Relaxed structures from a DFT study of Hf in place of Ti at the 180° domain wall on (100) in tetragonal PbTiO3

They can include metastable forms and reference structures, such as a clean host or a free molecule. Learned potentials proposed many of the starting structures, and made any amorphous part.

The defect with the wall at one place (HfO108Pb36Ti35), relaxed in r2SCAN+rVV10:
180
Lattice="8.2658 0 0 0 7.8106 0 0.0004 0.0001 35.1343" pbc="T T T"
Pb 4.094 0.191 0.013
Pb 8.232 0.194 0.012
O 2.036 1.868 0.012
O 6.169 1.869 0.011
Pb 4.099 4.099 0.013
Pb 8.231 4.097 0.01
O 2.036 5.773 0.012
O 6.167 5.772 0.011
O 0.072 1.921 1.927
O 4.204 1.92 1.926
O 0.071 5.825 1.927
O 4.205 5.826 1.928
Ti 1.885 2.008 1.951
Ti 6.016 2.008 1.951
O 2.143 3.88 1.971
O 6.275 3.879 1.971
Ti 1.883 5.913 1.951
Ti 6.018 5.913 1.951
O 2.143 7.785 1.97
O 6.276 7.785 1.97
Pb 3.767 0.033 3.906
Pb 7.9 0.033 3.906
O 2.184 1.924 3.907
O 6.316 1.924 3.907
Pb 3.767 3.939 3.906
Pb 7.9 3.937 3.905
O 2.184 5.83 3.907
O 6.317 5.83 3.907
O 0.089 1.933 5.852
O 4.222 1.933 5.853
Ti 1.862 1.958 5.853
Ti 5.995 1.958 5.853
O 2.184 3.89 5.852
O 6.317 3.89 5.852
O 0.089 5.839 5.852
O 4.222 5.838 5.852
Ti 1.861 5.864 5.852
Ti 5.995 5.864 5.853
O 2.184 7.795 5.852
O 6.317 7.796 5.853
Pb 3.766 0.034 7.801
Pb 7.899 0.034 7.802
O 2.183 1.924 7.798
O 6.317 1.924 7.799
Pb 3.767 3.939 7.8
Pb 7.899 3.939 7.801
O 2.183 5.829 7.798
O 6.317 5.829 7.798
O 2.142 3.88 9.735
O 6.275 3.879 9.736
O 2.142 7.785 9.734
O 6.274 7.785 9.736
O 0.07 1.92 9.78
O 4.204 1.921 9.777
Ti 1.883 2.008 9.756
Ti 6.016 2.008 9.755
O 0.069 5.826 9.776
O 4.204 5.825 9.778
Ti 1.881 5.913 9.752
Ti 6.016 5.914 9.755
Pb 4.098 0.192 11.694
Pb 8.239 0.195 11.699
O 2.036 1.866 11.694
O 6.163 1.869 11.697
Pb 4.101 4.097 11.691
Pb 8.234 4.098 11.697
O 2.031 5.773 11.692
O 6.165 5.771 11.695
O 3.998 1.921 13.615
O 8.126 1.922 13.61
Ti 2.187 2.007 13.64
Ti 6.314 2.007 13.633
O 1.925 3.88 13.649
O 3.996 5.827 13.609
O 8.127 5.827 13.61
Ti 2.184 5.912 13.63
Ti 6.315 5.913 13.635
O 6.055 3.88 13.659
O 1.925 7.786 13.65
O 6.055 7.786 13.658
Pb 0.305 0.031 15.588
Pb 4.432 0.024 15.592
O 1.886 1.927 15.591
O 6.018 1.925 15.6
Pb 0.304 3.93 15.588
Pb 4.43 3.941 15.592
O 1.884 5.83 15.579
O 6.008 5.833 15.594
O 3.989 1.938 17.543
Ti 2.219 1.95 17.548
Ti 6.322 1.95 17.536
O 1.878 3.886 17.526
O 3.982 5.841 17.538
O 8.105 5.843 17.51
Ti 2.208 5.856 17.523
Ti 6.338 5.856 17.54
O 1.88 7.803 17.526
O 8.1 1.936 17.552
O 6.019 3.891 17.555
O 6.016 7.798 17.556
O 1.856 5.842 19.43
Pb 0.268 0.035 19.461
O 1.882 1.939 19.492
O 6.022 1.938 19.51
Pb 0.269 3.861 19.459
Pb 4.463 3.905 19.518
O 6.051 5.843 19.5
Pb 4.463 7.799 19.517
O 1.839 0.058 21.473
Ti 2.208 1.942 21.473
O 3.984 1.943 21.474
Ti 6.34 1.942 21.473
O 8.102 1.939 21.474
O 1.836 3.825 21.472
O 6.041 3.888 21.474
Hf 2.155 5.847 21.473
O 4.115 5.843 21.472
Ti 6.319 5.848 21.473
O 8.12 5.847 21.473
O 6.038 7.804 21.473
O 6.021 1.939 23.436
Pb 4.461 3.899 23.428
O 6.05 5.846 23.446
Pb 4.461 7.796 23.428
Pb 0.268 0.032 23.489
O 1.882 1.942 23.454
Pb 0.268 3.856 23.489
O 1.859 5.844 23.517
Ti 2.22 1.943 25.398
O 3.989 1.941 25.399
Ti 6.322 1.943 25.408
O 8.099 1.939 25.387
O 1.88 3.887 25.423
O 6.019 3.893 25.391
Ti 2.209 5.849 25.422
O 3.982 5.845 25.407
Ti 6.339 5.848 25.403
O 8.105 5.846 25.431
O 1.881 7.805 25.421
O 6.017 7.799 25.392
O 6.018 1.939 27.348
O 1.884 1.938 27.357
Pb 0.304 3.898 27.36
Pb 4.431 3.907 27.354
O 1.881 5.845 27.369
O 6.007 5.843 27.355
Pb 0.304 7.808 27.36
Pb 4.431 7.8 27.354
O 3.981 1.938 29.306
O 8.109 1.938 29.309
Ti 2.209 1.951 29.302
Ti 6.337 1.952 29.306
O 1.885 3.892 29.306
O 6.016 3.892 29.3
O 3.978 5.842 29.311
O 8.11 5.843 29.309
Ti 2.206 5.857 29.311
Ti 6.339 5.857 29.305
O 1.885 7.798 29.307
O 6.015 7.798 29.299
O 6.017 1.926 31.248
O 6.017 5.832 31.249
Pb 0.301 0.033 31.254
Pb 4.434 0.029 31.252
O 1.885 1.928 31.251
Pb 0.301 3.932 31.253
Pb 4.434 3.936 31.251
O 1.883 5.832 31.253
O 3.999 1.923 33.228
O 8.13 1.923 33.227
Ti 2.187 2.008 33.204
Ti 6.317 2.008 33.207
O 1.927 3.881 33.188
O 6.06 3.881 33.185
O 3.998 5.828 33.228
O 8.131 5.828 33.23
Ti 2.185 5.913 33.207
Ti 6.318 5.913 33.206
O 1.927 7.787 33.187
O 6.06 7.787 33.185

The defect with the wall at one place (HfO108Pb36Ti35), relaxed in r2SCAN+rVV10:
180
Lattice="8.2658 0 0 0 7.8106 0 0.0004 0.0001 35.1343" pbc="T T T"
O 0.074 1.922 1.904
O 4.212 1.922 1.899
Ti 1.885 2.008 1.93
Ti 6.024 2.008 1.922
O 2.147 3.881 1.938
O 6.282 3.88 1.949
O 0.076 5.827 1.899
O 4.211 5.828 1.898
Ti 1.889 5.913 1.92
Ti 6.023 5.914 1.923
O 2.148 7.787 1.939
O 6.282 7.787 1.947
Pb 3.768 0.032 3.877
Pb 7.906 0.024 3.88
O 2.186 1.927 3.879
O 6.32 1.926 3.889
Pb 3.769 3.931 3.877
Pb 7.908 3.941 3.88
O 2.189 5.832 3.868
O 6.33 5.833 3.882
O 0.083 1.938 5.833
O 4.238 1.937 5.841
Ti 1.853 1.951 5.837
Ti 6.016 1.951 5.824
O 2.194 3.886 5.814
O 6.321 3.891 5.843
O 0.091 5.842 5.825
O 4.233 5.843 5.798
Ti 1.865 5.857 5.813
Ti 6 5.856 5.829
O 2.193 7.803 5.814
O 6.321 7.798 5.844
Pb 3.805 0.037 7.749
Pb 3.805 3.86 7.747
O 2.217 5.843 7.718
O 2.192 1.939 7.781
O 6.316 1.938 7.798
Pb 7.876 3.906 7.808
O 6.287 5.843 7.787
Pb 7.875 7.801 7.807
O 2.235 0.057 9.761
O 0.089 1.94 9.762
Ti 1.865 1.942 9.762
O 4.237 1.94 9.761
Ti 5.998 1.943 9.762
O 2.235 3.825 9.761
O 6.297 3.888 9.762
Hf 1.918 5.847 9.761
O 4.219 5.845 9.762
Ti 6.019 5.848 9.762
O 8.223 5.843 9.761
O 6.298 7.803 9.761
O 2.192 1.94 11.742
O 6.316 1.939 11.725
Pb 7.877 3.901 11.717
O 6.287 5.845 11.735
Pb 7.876 7.797 11.718
Pb 3.806 0.031 11.777
Pb 3.806 3.856 11.777
O 2.216 5.845 11.805
O 0.084 1.94 13.686
Ti 1.853 1.943 13.686
O 4.239 1.94 13.678
Ti 6.016 1.943 13.698
O 2.193 3.887 13.71
O 6.321 3.892 13.681
O 0.091 5.845 13.694
Ti 1.864 5.848 13.71
O 4.234 5.845 13.721
Ti 6.001 5.848 13.693
O 2.193 7.804 13.71
O 6.321 7.799 13.681
O 2.188 1.939 15.646
O 6.322 1.938 15.637
Pb 3.769 3.898 15.648
Pb 7.908 3.906 15.645
O 6.332 5.844 15.644
Pb 3.769 7.807 15.648
Pb 7.907 7.8 15.645
O 2.191 5.843 15.658
O 0.093 1.938 17.595
O 4.23 1.938 17.599
Ti 1.864 1.951 17.591
Ti 6.002 1.951 17.597
O 2.188 3.892 17.596
O 6.324 3.892 17.588
O 0.095 5.842 17.6
O 4.23 5.843 17.599
Ti 1.867 5.856 17.601
Ti 6.001 5.856 17.595
O 2.188 7.798 17.596
O 6.324 7.798 17.589
Pb 3.772 0.031 19.541
Pb 7.905 0.029 19.542
O 2.188 1.927 19.54
O 6.322 1.927 19.537
Pb 3.772 3.932 19.542
Pb 7.906 3.935 19.542
O 2.191 5.832 19.543
O 6.322 5.832 19.539
O 0.075 1.922 21.518
O 4.209 1.922 21.519
Ti 1.887 2.008 21.494
Ti 6.022 2.008 21.498
O 2.147 3.881 21.477
O 6.28 3.881 21.475
O 0.076 5.827 21.518
O 4.209 5.828 21.521
Ti 1.889 5.913 21.497
Ti 6.021 5.913 21.497
O 2.147 7.786 21.477
O 6.281 7.786 21.474
Pb 4.101 0.194 23.435
Pb 8.239 0.194 23.437
O 2.038 1.868 23.436
O 6.171 1.869 23.435
Pb 4.107 4.099 23.437
Pb 8.241 4.099 23.438
O 2.038 5.774 23.436
O 6.172 5.773 23.435
O 4.002 1.922 25.352
O 8.134 1.922 25.352
Ti 2.189 2.009 25.375
Ti 6.322 2.009 25.376
O 1.93 3.881 25.394
O 6.063 3.881 25.394
O 4.002 5.827 25.352
O 8.135 5.827 25.352
Ti 2.189 5.914 25.376
Ti 6.322 5.915 25.376
O 1.931 7.786 25.395
O 6.064 7.786 25.395
Pb 0.306 0.036 27.33
Pb 4.439 0.035 27.33
O 1.889 1.925 27.331
O 6.022 1.926 27.331
Pb 0.306 3.94 27.331
Pb 4.439 3.94 27.33
O 1.889 5.831 27.331
O 6.022 5.83 27.331
O 3.984 1.934 29.276
O 8.117 1.934 29.277
Ti 2.211 1.96 29.277
Ti 6.344 1.96 29.277
O 1.889 3.891 29.276
O 6.022 3.891 29.277
O 3.984 5.84 29.277
O 8.117 5.84 29.276
Ti 2.211 5.865 29.277
Ti 6.344 5.865 29.277
O 1.889 7.797 29.276
O 6.022 7.797 29.276
Pb 0.306 0.036 31.225
Pb 4.439 0.035 31.225
O 1.889 1.925 31.222
O 6.022 1.925 31.223
Pb 0.306 3.94 31.225
Pb 4.439 3.941 31.225
O 1.889 5.83 31.221
O 6.022 5.831 31.222
O 4.003 1.922 33.202
O 8.134 1.921 33.2
Ti 2.19 2.009 33.18
Ti 6.322 2.009 33.178
O 1.931 3.881 33.158
O 6.064 3.881 33.158
O 4.003 5.827 33.199
O 8.135 5.827 33.201
Ti 2.191 5.914 33.176
Ti 6.322 5.915 33.179
O 1.931 7.786 33.157
O 6.064 7.786 33.16
Pb 4.099 0.195 35.124
Pb 8.242 0.195 35.115
O 2.037 1.867 35.117
O 6.175 1.871 35.12
Pb 4.105 4.098 35.121
Pb 8.239 4.098 35.115
O 2.041 5.775 35.115
O 6.174 5.772 35.119

The defect with the wall at one place (HfO108Pb36Ti35), relaxed in r2SCAN+rVV10:
180
Lattice="8.2658 0 0 0 7.8106 0 0.0004 0.0001 35.1343" pbc="T T T"
Pb 4.102 0.194 0.005
Pb 8.235 0.192 0.005
O 2.038 1.869 0.002
O 6.17 1.869 0.002
Pb 4.102 4.097 0.004
Pb 8.237 4.099 0.002
O 2.037 5.774 0.002
O 6.171 5.773 0.002
O 0.073 1.922 1.918
O 4.207 1.922 1.918
Ti 1.885 2.009 1.943
Ti 6.02 2.009 1.943
O 0.074 5.828 1.919
O 4.206 5.828 1.917
Ti 1.887 5.914 1.943
Ti 6.019 5.914 1.943
O 2.145 3.881 1.96
O 6.277 3.881 1.962
O 2.145 7.787 1.96
O 6.278 7.786 1.96
Pb 3.769 0.035 3.898
Pb 7.902 0.033 3.898
O 2.186 1.926 3.897
O 6.319 1.926 3.898
Pb 3.769 3.938 3.897
Pb 7.902 3.94 3.897
O 2.187 5.831 3.897
O 6.319 5.831 3.898
O 0.09 1.935 5.844
O 4.224 1.935 5.843
Ti 1.863 1.96 5.846
Ti 5.997 1.959 5.844
O 2.186 3.891 5.842
O 6.318 3.891 5.844
O 0.09 5.84 5.841
O 4.224 5.84 5.843
Ti 1.863 5.865 5.843
Ti 5.996 5.865 5.845
O 2.186 7.797 5.842
O 6.318 7.797 5.843
Pb 3.769 0.036 7.791
Pb 7.899 0.035 7.794
O 2.186 1.925 7.788
O 6.317 1.925 7.791
Pb 3.769 3.94 7.792
Pb 7.899 3.94 7.793
O 2.183 5.83 7.786
O 6.319 5.832 7.789
Ti 1.883 2.009 9.749
Ti 6.018 2.01 9.747
O 2.142 3.881 9.722
O 6.275 3.88 9.724
Ti 1.881 5.914 9.739
Ti 6.017 5.916 9.749
O 2.145 7.786 9.723
O 6.274 7.787 9.728
O 0.072 1.921 9.769
O 4.206 1.921 9.77
O 0.068 5.828 9.77
O 4.204 5.827 9.763
Pb 4.083 0.191 11.678
Pb 8.247 0.198 11.696
O 2.04 1.864 11.685
O 6.168 1.873 11.693
Pb 4.09 4.108 11.682
Pb 8.242 4.103 11.688
O 2.042 5.772 11.672
O 6.153 5.77 11.687
O 4.011 1.924 13.611
O 8.118 1.915 13.624
Ti 2.202 2.011 13.641
Ti 6.296 2.008 13.621
O 1.917 3.875 13.624
O 4.001 5.826 13.607
O 8.124 5.83 13.575
Ti 2.187 5.919 13.619
Ti 6.313 5.915 13.627
O 1.922 7.792 13.629
O 6.065 3.88 13.666
O 6.059 7.787 13.663
O 1.857 5.822 15.524
Pb 4.464 0.031 15.613
Pb 0.261 0.083 15.558
O 1.884 1.93 15.587
O 6.025 1.924 15.606
Pb 0.262 3.9 15.55
Pb 4.465 3.946 15.617
O 6.057 5.831 15.595
O 1.841 0.059 17.567
Ti 2.208 1.949 17.566
O 3.985 1.94 17.561
O 8.103 1.935 17.558
Ti 6.34 1.953 17.565
O 1.833 3.827 17.567
O 6.044 3.886 17.568
O 4.116 5.834 17.559
O 8.121 5.844 17.562
Hf 2.154 5.853 17.566
Ti 6.319 5.86 17.564
O 6.038 7.802 17.568
O 1.881 1.942 19.547
O 6.023 1.937 19.53
Pb 4.464 3.909 19.523
O 6.05 5.844 19.54
Pb 4.463 7.803 19.527
Pb 0.27 0.038 19.585
Pb 0.269 3.863 19.584
O 1.858 5.843 19.61
Ti 2.221 1.945 21.491
O 3.99 1.94 21.492
Ti 6.323 1.945 21.502
O 8.1 1.94 21.482
O 1.88 3.888 21.515
O 6.019 3.893 21.487
Ti 2.209 5.849 21.516
O 3.982 5.846 21.499
Ti 6.339 5.85 21.498
O 8.105 5.847 21.524
O 1.881 7.805 21.513
O 6.018 7.8 21.485
O 6.018 1.939 23.442
O 6.008 5.846 23.448
O 1.886 1.94 23.45
Pb 0.304 3.895 23.456
Pb 4.431 3.904 23.451
O 1.883 5.846 23.462
Pb 0.304 7.806 23.456
Pb 4.431 7.798 23.451
Ti 2.21 1.944 25.396
O 3.981 1.94 25.396
Ti 6.338 1.944 25.4
O 8.109 1.94 25.398
O 1.886 3.893 25.401
O 6.016 3.893 25.394
Ti 2.207 5.849 25.405
O 3.979 5.846 25.401
Ti 6.34 5.85 25.399
O 8.109 5.846 25.399
O 1.886 7.799 25.401
O 6.016 7.799 25.396
O 1.884 1.938 27.347
O 6.017 1.939 27.345
Pb 0.302 3.9 27.349
Pb 4.435 3.903 27.347
O 1.882 5.844 27.349
O 6.016 5.843 27.346
Pb 0.302 7.809 27.349
Pb 4.435 7.807 27.347
O 3.981 1.938 29.299
O 8.112 1.938 29.298
Ti 2.209 1.952 29.296
Ti 6.34 1.952 29.298
O 1.886 3.893 29.293
O 6.018 3.892 29.293
O 3.98 5.843 29.299
O 8.112 5.843 29.3
Ti 2.208 5.857 29.299
Ti 6.341 5.857 29.297
O 1.886 7.798 29.294
O 6.018 7.798 29.291
Pb 0.303 0.031 31.244
Pb 4.436 0.031 31.244
O 1.886 1.927 31.24
O 6.02 1.926 31.24
Pb 0.303 3.935 31.244
Pb 4.436 3.936 31.243
O 1.886 5.832 31.241
O 6.019 5.833 31.24
O 4 1.922 33.219
O 8.133 1.923 33.219
Ti 2.187 2.008 33.198
Ti 6.321 2.008 33.198
O 1.929 3.882 33.177
O 6.061 3.881 33.176
O 4 5.828 33.219
O 8.132 5.827 33.219
Ti 2.188 5.913 33.198
Ti 6.32 5.913 33.198
O 1.928 7.787 33.176
O 6.062 7.787 33.177

The defect with the wall at one place (HfO108Pb36Ti35), relaxed in r2SCAN+rVV10:
180
Lattice="8.2658 0 0 0 7.8106 0 0.0004 0.0001 35.1343" pbc="T T T"
Pb 4.101 0.193 0.001
Pb 8.24 0.194 -0.003
O 2.032 1.87 0.003
O 6.165 1.871 0.003
Pb 4.104 4.099 0
Pb 8.238 4.098 -0.002
O 2.032 5.776 0.003
O 6.165 5.775 0.003
O 0.072 1.923 1.921
O 4.205 1.923 1.92
Ti 1.884 2.009 1.942
Ti 6.018 2.009 1.94
O 0.072 5.828 1.921
O 4.205 5.829 1.919
Ti 1.884 5.914 1.941
Ti 6.018 5.914 1.94
O 2.143 3.882 1.962
O 6.276 3.882 1.964
O 2.143 7.787 1.962
O 6.276 7.787 1.964
Pb 3.77 0.032 3.893
Pb 7.904 0.031 3.892
O 2.187 1.927 3.897
O 6.32 1.928 3.899
Pb 3.771 3.936 3.893
Pb 7.904 3.937 3.892
O 2.187 5.833 3.897
O 6.32 5.833 3.899
O 0.094 1.939 5.841
O 4.229 1.938 5.839
Ti 1.866 1.953 5.843
Ti 6 1.953 5.839
O 2.189 3.893 5.843
O 6.323 3.893 5.848
O 0.095 5.843 5.839
O 4.229 5.844 5.838
Ti 1.867 5.858 5.839
Ti 6 5.858 5.84
O 2.188 7.798 5.845
O 6.323 7.799 5.848
Pb 3.772 0.002 7.787
Pb 7.909 0.001 7.785
O 2.193 1.94 7.79
O 6.326 1.939 7.794
Pb 3.773 3.904 7.787
Pb 7.908 3.906 7.786
O 2.194 5.841 7.787
O 6.329 5.844 7.792
O 0.098 1.938 9.749
O 4.233 1.939 9.74
Ti 1.872 1.952 9.746
Ti 6.003 1.952 9.736
O 2.192 3.893 9.736
O 6.329 3.893 9.744
O 0.099 5.844 9.745
O 4.235 5.844 9.735
Ti 1.872 5.857 9.735
Ti 6.004 5.858 9.736
O 2.19 7.799 9.731
O 6.331 7.8 9.742
Pb 3.764 0.026 11.685
Pb 7.922 0.032 11.67
O 2.191 1.924 11.683
O 6.33 1.928 11.694
Pb 3.767 3.931 11.687
Pb 7.918 3.931 11.673
O 2.2 5.837 11.67
O 6.333 5.838 11.688
Ti 6.03 1.998 13.635
O 2.162 3.88 13.59
O 6.302 3.88 13.642
Ti 1.874 5.904 13.632
Ti 6.042 5.916 13.632
O 2.172 7.791 13.611
O 6.302 7.794 13.647
O 0.082 1.927 13.685
O 4.225 1.914 13.669
Ti 1.889 2.009 13.664
O 0.071 5.83 13.662
O 4.239 5.832 13.657
Pb 4.051 0.195 15.537
O 2.112 5.781 15.518
Pb 8.13 0.202 15.6
O 2.089 1.879 15.592
O 6.206 1.88 15.597
Pb 4.123 4.117 15.574
Pb 8.078 4.058 15.578
O 6.21 5.761 15.59
Ti 2.208 1.973 17.547
O 4.122 5.787 17.525
O 8.135 5.836 17.518
O 1.902 0.069 17.611
O 4.022 1.928 17.55
O 8.11 1.908 17.556
Ti 6.303 2.005 17.57
O 1.882 3.823 17.608
O 6.104 3.872 17.578
Hf 2.097 5.872 17.564
Ti 6.259 5.924 17.567
O 6.078 7.784 17.572
Pb 4.442 0.035 19.541
O 6.018 1.921 19.535
Pb 4.449 3.942 19.52
O 6.045 5.836 19.537
Pb 0.269 0.083 19.572
O 1.883 1.942 19.564
Pb 0.271 3.875 19.576
O 1.866 5.832 19.62
O 3.99 1.936 21.487
O 8.096 1.939 21.482
Ti 2.218 1.953 21.49
Ti 6.318 1.955 21.505
O 1.879 3.889 21.53
O 6.016 3.893 21.488
O 3.98 5.843 21.497
O 8.102 5.847 21.526
Ti 2.205 5.857 21.514
Ti 6.337 5.858 21.496
O 1.882 7.806 21.522
O 6.009 7.799 21.489
O 6.014 1.94 23.444
O 6.005 5.845 23.449
O 1.881 1.94 23.457
Pb 0.302 3.9 23.453
Pb 4.428 3.911 23.451
O 1.877 5.848 23.468
Pb 0.303 7.809 23.452
Pb 4.428 7.8 23.452
Ti 2.207 1.946 25.394
O 3.977 1.942 25.399
Ti 6.334 1.946 25.401
O 8.104 1.942 25.405
O 1.883 3.895 25.407
O 6.012 3.895 25.397
O 3.975 5.846 25.402
O 8.106 5.848 25.404
Ti 2.203 5.851 25.405
Ti 6.336 5.851 25.4
O 1.883 7.801 25.409
O 6.012 7.801 25.398
Pb 0.299 0 27.346
O 6.012 1.94 27.347
Pb 0.299 3.899 27.346
Pb 4.43 3.902 27.346
O 6.012 5.846 27.348
Pb 4.43 7.807 27.346
O 1.88 1.941 27.351
O 1.879 5.845 27.353
O 3.977 1.94 29.301
O 8.108 1.94 29.302
Ti 2.205 1.953 29.295
Ti 6.337 1.953 29.298
O 1.882 3.894 29.299
O 6.015 3.894 29.295
O 3.976 5.845 29.302
O 8.108 5.845 29.304
Ti 2.204 5.858 29.298
Ti 6.337 5.858 29.297
O 1.883 7.8 29.298
O 6.014 7.8 29.295
Pb 0.3 0.031 31.24
Pb 4.432 0.031 31.241
O 1.882 1.929 31.243
O 6.015 1.929 31.242
Pb 0.299 3.935 31.24
Pb 4.432 3.937 31.241
O 1.882 5.834 31.244
O 6.015 5.834 31.242
O 3.996 1.925 33.221
O 8.129 1.924 33.222
Ti 2.184 2.01 33.196
Ti 6.316 2.01 33.197
O 1.924 3.883 33.18
O 6.057 3.883 33.179
O 3.996 5.83 33.222
O 8.129 5.83 33.222
Ti 2.184 5.915 33.197
Ti 6.316 5.915 33.197
O 1.924 7.788 33.181
O 6.057 7.788 33.179

The defect with the wall at one place (HfO108Pb36Ti35), relaxed in r2SCAN+rVV10:
180
Lattice="8.2658 0 0 0 7.8106 0 0.0004 0.0001 35.1343" pbc="T T T"
Pb 4.102 0.194 0.006
Pb 8.237 0.194 0.004
O 2.042 1.87 0.001
O 6.175 1.87 0.001
Pb 4.102 4.099 0.005
Pb 8.237 4.099 0.004
O 2.042 5.775 0.001
O 6.175 5.775 0.001
O 0.078 1.924 1.917
O 4.212 1.924 1.916
Ti 1.89 2.01 1.942
Ti 6.024 2.01 1.941
O 0.078 5.83 1.917
O 4.212 5.83 1.916
Ti 1.891 5.915 1.942
Ti 6.024 5.915 1.942
O 2.15 3.883 1.958
O 6.283 3.883 1.96
O 2.15 7.788 1.958
O 6.283 7.788 1.959
Pb 3.775 0.032 3.898
Pb 7.908 0.031 3.898
O 2.192 1.929 3.895
O 6.325 1.929 3.896
Pb 3.775 3.936 3.897
Pb 7.909 3.937 3.898
O 2.192 5.834 3.895
O 6.325 5.834 3.896
O 0.097 1.939 5.837
O 4.232 1.94 5.837
Ti 1.869 1.953 5.843
Ti 6.004 1.953 5.84
O 2.192 3.894 5.84
O 6.326 3.894 5.843
O 0.099 5.845 5.837
O 4.232 5.845 5.835
Ti 1.87 5.858 5.84
Ti 6.003 5.858 5.841
O 2.192 7.8 5.841
O 6.326 7.8 5.843
Pb 3.776 0 7.792
O 2.195 1.941 7.787
O 6.328 1.94 7.791
Pb 3.776 3.9 7.791
Pb 7.91 3.903 7.792
O 2.196 5.846 7.785
O 6.329 5.846 7.79
Pb 7.91 7.807 7.792
O 0.097 1.942 9.739
Ti 1.868 1.946 9.744
O 4.236 1.942 9.734
Ti 6.006 1.946 9.737
O 2.192 3.895 9.732
O 6.328 3.895 9.74
O 0.099 5.846 9.736
O 4.235 5.848 9.734
Ti 1.871 5.851 9.733
Ti 6.004 5.851 9.739
O 2.192 7.801 9.73
O 6.328 7.8 9.741
O 2.193 1.939 11.682
O 6.326 1.94 11.694
Pb 3.773 3.9 11.684
Pb 7.913 3.911 11.688
O 2.197 5.849 11.67
O 6.335 5.844 11.688
Pb 3.772 7.81 11.685
Pb 7.913 7.8 11.686
Ti 1.857 1.953 13.648
Ti 6.023 1.955 13.633
O 2.197 3.889 13.608
O 0.094 5.843 13.641
O 4.239 5.847 13.613
Ti 1.87 5.857 13.623
Ti 6.005 5.858 13.642
O 2.193 7.806 13.617
O 6.332 7.799 13.648
O 0.085 1.936 13.651
O 4.245 1.939 13.657
O 6.325 3.893 13.651
O 2.209 5.831 15.519
Pb 7.899 0.035 15.596
Pb 3.807 0.083 15.563
O 2.192 1.943 15.575
O 6.324 1.919 15.602
Pb 3.805 3.876 15.56
Pb 7.892 3.942 15.619
O 6.296 5.837 15.602
O 2.175 0.068 17.528
O 2.194 3.822 17.533
O 0.053 1.928 17.588
O 4.232 1.907 17.584
Ti 1.867 1.972 17.589
Ti 6.039 2.005 17.568
O 6.236 3.872 17.558
O 4.206 5.837 17.622
O 8.22 5.787 17.611
Hf 1.979 5.871 17.575
Ti 6.083 5.924 17.571
O 6.264 7.784 17.569
Pb 4.207 0.203 19.532
O 1.987 1.876 19.547
O 6.136 1.883 19.541
O 6.133 5.758 19.548
Pb 0.027 0.193 19.602
Pb 4.265 4.057 19.557
Pb 8.221 4.116 19.568
O 1.962 5.785 19.621
O 3.994 1.927 21.455
O 8.117 1.915 21.469
Ti 2.187 2.009 21.474
Ti 6.311 1.998 21.502
O 1.913 3.88 21.546
O 6.038 3.88 21.498
O 4.005 5.83 21.477
O 8.102 5.83 21.481
Ti 2.202 5.903 21.507
Ti 6.299 5.916 21.506
O 1.903 7.792 21.53
O 6.042 7.794 21.491
O 6.011 1.927 23.445
Pb 0.311 0.027 23.454
Pb 4.42 0.032 23.465
O 1.884 1.925 23.456
Pb 0.308 3.931 23.452
Pb 4.424 3.932 23.464
O 1.876 5.835 23.468
O 6.008 5.838 23.45
O 3.977 1.938 25.391
O 8.108 1.939 25.398
Ti 2.204 1.953 25.393
Ti 6.338 1.952 25.402
O 1.883 3.892 25.404
O 6.012 3.893 25.395
O 3.976 5.843 25.395
O 8.106 5.844 25.403
Ti 2.204 5.858 25.404
Ti 6.337 5.858 25.402
O 1.885 7.798 25.407
O 6.01 7.799 25.397
O 1.882 1.938 27.349
O 6.015 1.939 27.345
O 6.012 5.843 27.346
Pb 0.302 0.003 27.351
Pb 4.433 0.002 27.352
Pb 0.302 3.905 27.351
Pb 4.433 3.907 27.352
O 1.881 5.842 27.351
O 3.981 1.938 29.298
O 8.112 1.938 29.299
Ti 2.209 1.954 29.296
Ti 6.34 1.953 29.299
O 1.886 3.893 29.295
O 6.018 3.893 29.292
O 3.98 5.843 29.3
O 8.112 5.843 29.3
Ti 2.208 5.859 29.299
Ti 6.341 5.859 29.299
O 1.886 7.798 29.294
O 6.018 7.799 29.291
Pb 0.304 0.033 31.245
Pb 4.436 0.032 31.246
O 1.887 1.927 31.241
O 6.021 1.927 31.24
Pb 0.304 3.936 31.245
Pb 4.436 3.938 31.245
O 1.887 5.833 31.241
O 6.02 5.833 31.24
O 4.003 1.923 33.218
O 8.135 1.923 33.219
Ti 2.19 2.009 33.197
Ti 6.322 2.009 33.198
O 1.932 3.882 33.176
O 6.064 3.882 33.175
O 4.003 5.829 33.218
O 8.135 5.829 33.219
Ti 2.19 5.915 33.197
Ti 6.323 5.915 33.198
O 1.932 7.787 33.176
O 6.064 7.787 33.175
